Relaxed surfaces of BeNi4Si (P4/mmm)

Miller indices refer to the conventional cell with roughly a = 3.5 Å, c = 9.6 Å. A slab's termination, or an adsorbate's site, needn't be the most stable one. Unless it was free, the lattice is the bulk crystal's, which may come from another functional.

A (113) slab (12 Be, 48 Ni and 12 Si atoms), relaxed in r2SCAN:
72
Lattice="4.9489 0 0 2.4745 12.1628 0 0 0 24.0504" pbc="T T F"
Ni 2.474 2.629 7.006
Be 2.474 10.785 7.034
Be 4.949 10.792 7.004
Ni 1.248 0.561 7.113
Ni 3.701 0.561 7.113
Si 4.949 2.606 7.064
Ni 4.949 6.789 7.143
Ni 1.215 4.709 7.215
Ni 3.734 4.709 7.215
Si 2.474 6.789 7.218
Ni 3.712 8.894 7.282
Ni 6.186 8.894 7.282
Ni 3.709 10.975 8.853
Ni 6.189 10.975 8.853
Si 2.474 0.959 9.052
Ni 1.247 3.023 9.053
Ni 3.702 3.023 9.053
Be 2.474 9.138 9.085
Be 4.949 9.154 9.087
Ni 4.949 0.929 9.156
Ni 2.474 5.138 9.227
Si 4.949 5.212 9.191
Ni 3.719 7.273 9.2
Ni 6.179 7.273 9.2
Ni 3.709 9.539 10.912
Ni 6.189 9.539 10.912
Si 2.474 11.589 10.932
Ni 4.949 11.677 10.86
Ni 4.949 3.72 11.036
Be 2.474 7.669 10.998
Be 4.949 7.676 11.012
Ni 1.245 1.634 11.124
Ni 3.704 1.634 11.124
Si 2.474 3.714 11.135
Ni 1.232 5.827 11.222
Ni 3.716 5.827 11.222
Ni 3.707 7.927 12.828
Ni 6.191 7.927 12.828
Si 4.949 10.04 12.915
Ni 3.719 12.12 12.926
Ni 6.178 12.12 12.926
Be 2.474 6.078 13.038
Ni 2.474 10.034 13.014
Si 4.949 2.165 13.119
Ni 1.234 4.215 13.139
Ni 3.715 4.215 13.139
Be 4.949 6.085 13.052
Ni 2.474 2.077 13.19
Ni 4.949 8.616 14.823
Ni 4.949 0.662 14.894
Ni 3.704 6.481 14.85
Ni 6.194 6.481 14.85
Si 2.474 8.542 14.859
Si 2.474 0.632 14.998
Be 2.474 4.6 14.963
Be 4.949 4.616 14.966
Ni 3.722 10.731 14.997
Ni 6.176 10.731 14.997
Ni 1.234 2.779 15.197
Ni 3.715 2.779 15.197
Ni 1.238 4.86 16.769
Ni 3.711 4.86 16.769
Si 4.949 6.965 16.833
Ni 3.689 9.045 16.836
Ni 6.208 9.045 16.836
Ni 1.248 1.03 16.937
Ni 3.701 1.03 16.937
Ni 2.474 6.965 16.908
Be 2.474 2.962 17.046
Be 4.949 2.969 17.016
Si 2.474 11.148 16.987
Ni 4.949 11.125 17.045

A (112) slab (10 Be, 40 Ni and 10 Si atoms), relaxed in r2SCAN with the first 22 atoms held:
60
Lattice="4.9489 0 0 0 10.8314 0 0 0 24.5176" pbc="T T F"
Ni 1.237 8.106 10.457
Ni 3.712 8.106 10.457
Be 0 6.309 10.924
Be 2.474 6.309 10.924
Ni 1.237 4.512 11.392
Ni 3.712 4.512 11.392
Ni 0 2.407 11.702
Si 2.474 2.439 11.718
Ni 1.237 0.328 12.025
Ni 3.712 0.328 12.025
Si 0 9.048 12.331
Ni 2.474 9.08 12.348
Ni 1.237 6.976 12.658
Ni 3.712 6.976 12.658
Be 0 5.178 13.125
Be 2.474 5.178 13.125
Ni 1.237 3.381 13.593
Ni 3.712 3.381 13.593
Si 0 1.309 13.92
Ni 2.474 1.277 13.903
Ni 1.237 10.029 14.226
Ni 3.712 10.029 14.226
Ni 1.258 6.74 7.08
Ni 3.691 6.74 7.08
Ni 0 4.675 7.317
Si 2.474 4.662 7.383
Ni 1.212 2.612 7.674
Ni 3.737 2.612 7.674
Si 0 0.524 7.968
Ni 2.474 0.517 7.958
Ni 1.236 9.279 8.221
Ni 3.713 9.279 8.221
Be 0 7.469 8.721
Be 2.474 7.497 8.715
Ni 1.238 5.647 9.212
Ni 3.711 5.647 9.212
Ni 2.474 3.525 9.527
Si 0 3.575 9.519
Ni 1.244 1.446 9.834
Ni 3.704 1.446 9.834
Ni 0 10.202 10.128
Si 2.474 10.15 10.099
Si 2.474 7.908 14.526
Ni 0 7.954 14.528
Ni 1.239 5.841 14.846
Ni 3.71 5.841 14.846
Be 0 4.016 15.335
Be 2.474 4.024 15.333
Ni 1.25 2.194 15.858
Ni 3.699 2.194 15.858
Ni 0 0.137 16.102
Si 2.474 0.116 16.076
Ni 1.254 8.877 16.375
Ni 3.695 8.877 16.375
Si 0 6.809 16.696
Ni 2.474 6.835 16.724
Ni 1.236 4.74 17.029
Ni 3.713 4.74 17.029
Be 0 2.992 17.408
Be 2.474 3.034 17.42

A (001) slab (4 Be, 16 Ni and 4 Si atoms), relaxed in r2SCAN with the first 12 atoms held:
24
Lattice="3.4994 0 0 0 3.4994 0 0 0 31.555" pbc="T T F"
Si 0 0 11.454
Ni 1.75 1.75 11.49
Ni 1.75 0 13.192
Ni 0 1.75 13.192
Si 0 0 14.93
Ni 1.75 1.75 14.894
Ni 1.75 0 16.625
Ni 0 1.75 16.625
Be 0 0 18.01
Be 1.75 1.75 18.01
Ni 1.75 0 19.394
Ni 0 1.75 19.394
Ni 1.75 0 7.025
Ni 0 1.75 7.025
Be 0 0 8.333
Be 1.75 1.75 8.353
Ni 1.75 0 9.772
Ni 0 1.75 9.772
Si 0 0 21.046
Ni 1.75 1.75 21.15
Ni 1.75 0 22.847
Ni 0 1.75 22.847
Si 0 0 24.403
Ni 1.75 1.75 24.606

A (100) slab (6 Be, 24 Ni and 6 Si atoms), relaxed in r2SCAN with the first 12 atoms held:
36
Lattice="3.4994 0 0 0 9.6347 0 0 0 22.7286" pbc="T T F"
Be 0 0 10.489
Ni 1.75 1.385 10.489
Si 0 3.079 10.489
Ni 1.75 4.817 10.489
Si 0 6.555 10.489
Ni 1.75 8.25 10.489
Be 1.75 0 12.239
Ni 0 1.385 12.239
Ni 1.75 3.115 12.239
Ni 0 4.817 12.239
Ni 1.75 6.519 12.239
Ni 0 8.25 12.239
Ni 1.75 1.475 6.948
Ni 1.75 8.16 6.948
Be 0 0 6.999
Ni 1.75 4.817 6.961
Si 0 3.094 7.142
Si 0 6.54 7.142
Be 1.75 0 8.65
Ni 0 1.359 8.721
Ni 1.75 3.118 8.744
Ni 1.75 6.517 8.744
Ni 0 8.276 8.721
Ni 0 4.817 8.751
Be 0 0 14.004
Ni 1.75 1.353 13.985
Si 0 3.062 14.016
Ni 1.75 4.817 13.957
Si 0 6.573 14.016
Ni 1.75 8.282 13.985
Ni 1.75 3.108 15.627
Ni 0 4.817 15.58
Ni 1.75 6.526 15.627
Be 1.75 0 15.732
Ni 0 1.356 15.696
Ni 0 8.279 15.696

A (112) slab (20 Be, 80 Ni and 20 Si atoms), relaxed in r2SCAN:
120
Lattice="4.9489 0 0 0 21.6629 0 0 0 24.9854" pbc="T T F"
Be 0 21.531 7.062
Be 2.474 21.575 7.073
Ni 1.239 19.822 7.453
Ni 3.71 19.822 7.453
Ni 1.259 9.025 7.569
Ni 3.69 9.025 7.569
Ni 0 6.967 7.805
Ni 0 17.722 7.773
Si 2.474 17.755 7.805
Si 2.474 6.947 7.876
Ni 1.221 15.682 8.137
Ni 3.728 15.682 8.137
Ni 1.213 4.908 8.173
Ni 3.736 4.908 8.173
Si 0 2.828 8.449
Ni 2.474 2.807 8.424
Si 0 13.608 8.432
Ni 2.474 13.592 8.426
Ni 1.224 0.737 8.614
Ni 3.725 0.737 8.614
Ni 1.235 11.53 8.688
Ni 3.714 11.53 8.688
Be 0 20.557 9.14
Be 2.474 20.564 9.136
Be 0 9.73 9.212
Be 2.474 9.759 9.207
Ni 1.234 18.735 9.643
Ni 3.715 18.735 9.643
Ni 1.236 7.915 9.707
Ni 3.712 7.915 9.707
Ni 2.474 5.802 10.038
Si 0 5.855 10.026
Ni 2.474 16.622 9.982
Si 0 16.66 9.976
Ni 1.244 3.73 10.319
Ni 3.705 3.73 10.319
Ni 1.246 14.538 10.296
Ni 3.703 14.538 10.296
Ni 0 1.646 10.583
Si 2.474 1.614 10.563
Si 2.474 12.414 10.571
Ni 0 12.469 10.59
Ni 1.234 10.381 10.937
Ni 3.714 10.381 10.937
Ni 1.239 21.216 10.869
Ni 3.71 21.216 10.869
Be 2.474 19.412 11.346
Be 0 8.586 11.42
Be 2.474 8.586 11.41
Be 0 19.417 11.353
Ni 1.233 17.615 11.844
Ni 3.715 17.615 11.844
Ni 1.233 6.789 11.903
Ni 3.716 6.789 11.903
Ni 0 15.499 12.149
Ni 0 4.676 12.196
Si 2.474 4.708 12.232
Si 2.474 15.53 12.185
Ni 1.237 2.589 12.493
Ni 3.712 2.589 12.493
Ni 1.237 13.421 12.493
Ni 3.712 13.421 12.493
Si 0 0.471 12.753
Ni 2.474 0.502 12.79
Si 0 11.311 12.8
Ni 2.474 11.342 12.837
Ni 1.241 9.227 13.141
Ni 3.708 9.227 13.141
Ni 1.242 20.052 13.082
Ni 3.707 20.052 13.082
Be 0 7.429 13.64
Be 2.474 7.424 13.632
Be 0 18.255 13.576
Be 2.474 18.256 13.565
Ni 1.24 16.46 14.048
Ni 3.709 16.46 14.048
Ni 1.236 5.625 14.117
Ni 3.713 5.625 14.117
Ni 2.474 3.532 14.402
Si 0 3.565 14.422
Si 0 14.427 14.414
Ni 2.474 14.372 14.395
Ni 1.231 1.449 14.666
Ni 3.718 1.449 14.666
Ni 1.228 12.304 14.689
Ni 3.721 12.304 14.689
Ni 0 21.04 14.947
Ni 0 10.219 15.003
Si 2.474 10.182 15.01
Si 2.474 20.986 14.959
Ni 1.241 8.107 15.343
Ni 3.708 8.107 15.343
Ni 1.238 18.927 15.278
Ni 3.711 18.927 15.278
Be 0 6.278 15.849
Be 2.474 6.284 15.845
Be 0 17.082 15.778
Be 2.474 17.111 15.773
Ni 1.239 15.312 16.297
Ni 3.71 15.312 16.297
Ni 1.25 4.442 16.371
Ni 3.699 4.442 16.371
Si 2.474 2.35 16.537
Ni 0 2.372 16.561
Ni 0 13.249 16.559
Si 2.474 13.234 16.554
Ni 1.261 0.27 16.812
Ni 3.688 0.27 16.812
Ni 1.253 11.159 16.849
Ni 3.696 11.159 16.849
Si 0 19.895 17.109
Si 0 9.087 17.18
Ni 2.474 9.119 17.212
Ni 2.474 19.874 17.181
Ni 1.216 17.816 17.416
Ni 3.733 17.816 17.416
Ni 1.236 7.019 17.533
Ni 3.713 7.019 17.533
Be 0 5.266 17.912
Be 2.474 5.31 17.923
